Relaxed structures: La0.5Y0.5LuO3/BaZrO3 on La0.5Y0.5LuO3(001)

Each layer is strained to the substrate's lattice, and an alloy is one ordered cell. In a superlattice, the layers' middles were held while the interfaces relaxed.

Bulk La0.5Y0.5LuO3, strained in its (001) plane, started from a⁻a⁻c⁺ tilts (La0.5Y0.5LuO3), relaxed in r2SCAN:
{"group": "P2_1/m", "cell": {"a": 5.834, "b": 8.287, "c": 5.834, "beta": 90.0}, "sites": [["La", "2e", 0.4907, 0.25, 0.0483], ["Lu", "2a", 0, 0, 0], ["Lu", "2d", 0.5, 0, 0.5], ["O", "2e", 0.1165, 0.75, 0.0751], ["O", "2e", 0.3559, 0.75, 0.5487], ["O", "4f", 0.1876, 0.0737, 0.3138], ["O", "4f", 0.3085, 0.063, 0.8082], ["Y", "2e", 0.0151, 0.25, 0.5475]]}

Bulk La0.5Y0.5LuO3, strained in its (001) plane, started from a⁻a⁻c⁻ tilts (La0.5Y0.5LuO3), relaxed in r2SCAN:
{"group": "Pmma", "cell": {"a": 8.437, "b": 5.834, "c": 5.834}, "sites": [["La", "2f", 0.25, 0.5, 0.5248], ["Lu", "2b", 0, 0.5, 0], ["Lu", "2c", 0, 0, 0.5], ["O", "2e", 0.25, 0, 0.3436], ["O", "2f", 0.25, 0.5, 0.1311], ["O", "8l", 0.0824, 0.2444, 0.7545], ["Y", "2e", 0.25, 0, 0.9573]]}

Bulk BaZrO3, strained in its (001) plane, started from a⁻a⁻c⁺ tilts (BaZrO3), relaxed in r2SCAN:
{"group": "Pnma", "cell": {"a": 5.834, "b": 8.509, "c": 5.834}, "sites": [["Ba", "4c", 0.0001, 0.75, 0.5], ["O", "4c", 0, 0.75, 0.9998], ["O", "8d", 0.234, 0.0001, 0.734], ["Zr", "4a", 0, 0, 0]]}

Bulk BaZrO3, strained in its (001) plane, started from a⁻a⁻c⁻ tilts (BaZrO3), relaxed in r2SCAN:
{"group": "I4/mcm", "cell": {"a": 5.834, "c": 8.515}, "sites": [["Ba", "4b", 0, 0.5, 0.25], ["O", "4a", 0, 0, 0.25], ["O", "8h", 0.2225, 0.2775, 0], ["Zr", "4c", 0, 0, 0]]}

A superlattice of the two layers (11 Ba, 7 La, 13 Lu, 72 O, 6 Y and 11 Zr atoms), relaxed in r2SCAN:
120
Lattice="5.834 0 0 0 5.834 0 0 0.0001 50.3491" pbc="T T T"
O 4.022 1.004 0.139
O 4.832 3.982 0.141
O 0.174 5.831 2.095
Ba 0.019 2.866 2.188
O 2.777 2.922 2.165
Ba 2.923 5.788 2.206
O 4.498 1.539 4.206
O 4.274 4.465 4.213
O 1.602 1.292 4.332
Zr 2.915 2.89 4.255
O 1.328 4.217 4.337
Zr 0.021 5.806 4.268
O 2.954 2.909 6.395
Ba 5.832 2.9 6.394
Ba 2.928 5.816 6.396
O 5.805 5.829 6.386
Zr 0 0 8.515
O 4.215 1.298 8.515
O 1.298 1.619 8.515
Zr 2.917 2.917 8.515
O 4.536 4.215 8.515
O 1.619 4.536 8.515
O 0 0 10.644
Ba 2.917 0 10.644
Ba 0 2.917 10.644
O 2.917 2.917 10.644
Zr 0 0 12.773
O 1.619 1.298 12.773
O 4.536 1.619 12.773
Zr 2.917 2.917 12.773
O 1.298 4.215 12.773
O 4.215 4.536 12.773
O 0 0 14.902
Ba 2.917 0 14.902
Ba 0 2.917 14.902
O 2.917 2.917 14.902
O 1.564 4.484 16.947
O 1.352 1.563 16.961
Zr 2.899 2.918 17.029
Zr 0.014 5.827 17.031
O 4.279 1.364 17.098
O 4.474 4.276 17.077
Ba 5.818 2.883 19.112
Ba 2.919 5.827 19.133
O 2.733 2.956 19.151
O 0.17 5.829 19.156
O 4.257 1.347 21.044
O 4.538 4.245 21.041
Zr 5.797 0.026 21.295
Zr 2.952 2.97 21.289
O 1.385 1.559 21.481
O 1.654 4.591 21.599
O 3.302 2.736 23.305
O 5.302 5.806 23.341
La 2.864 0.254 23.376
Ba 0.052 3.027 23.398
O 1.403 1.569 24.945
O 1.968 4.752 25.035
Lu 2.93 2.898 25.542
Lu 0.107 5.783 25.531
O 4.254 1.221 26.047
O 4.801 3.997 26.07
La 3.028 5.577 27.503
O 0.742 0.408 27.597
Y 5.708 2.595 27.595
O 2.061 3.206 27.563
O 4.693 4.045 28.987
O 4.083 1.169 29.053
Lu 2.903 2.927 29.625
Lu 0.01 5.823 29.636
O 1.093 1.826 30.244
O 1.77 4.686 30.21
La 2.862 0.283 31.713
O 3.762 2.627 31.698
Y 0.097 3.197 31.711
O 5.142 5.395 31.708
O 1.095 1.831 33.164
O 1.8 4.715 33.253
Lu 0 0 33.775
Lu 2.917 2.917 33.775
O 4.034 1.119 34.298
O 4.739 4.003 34.386
O 0.68 0.438 35.847
Y 5.746 2.64 35.847
O 2.076 3.201 35.847
La 2.971 5.552 35.847
O 4.739 4.003 37.308
O 4.034 1.119 37.397
Lu 0 0 37.919
Lu 2.917 2.917 37.919
O 1.8 4.715 38.441
O 1.095 1.831 38.53
La 2.863 0.282 39.99
O 3.758 2.633 39.99
Y 0.088 3.194 39.99
O 5.154 5.396 39.99
O 1.102 1.83 41.433
O 1.789 4.72 41.53
Lu 0.006 0.015 42.065
Lu 2.896 2.928 42.067
O 4.07 1.173 42.615
O 4.703 4.048 42.687
O 0.711 0.476 44.128
Y 5.68 2.652 44.131
O 2.037 3.214 44.128
La 2.994 5.569 44.15
O 4.106 1.21 45.633
O 4.731 4.063 45.602
Lu 0.039 0.034 46.177
Lu 2.879 2.942 46.182
O 1.903 4.832 46.625
O 1.11 1.865 46.931
O 3.698 2.67 48.232
La 2.866 0.297 48.285
O 5.255 5.473 48.271
Y 0.008 3.197 48.401
O 1.671 4.639 49.85
O 1.108 1.705 49.883
Lu 2.97 2.938 50.319
Zr 5.769 5.829 50.315
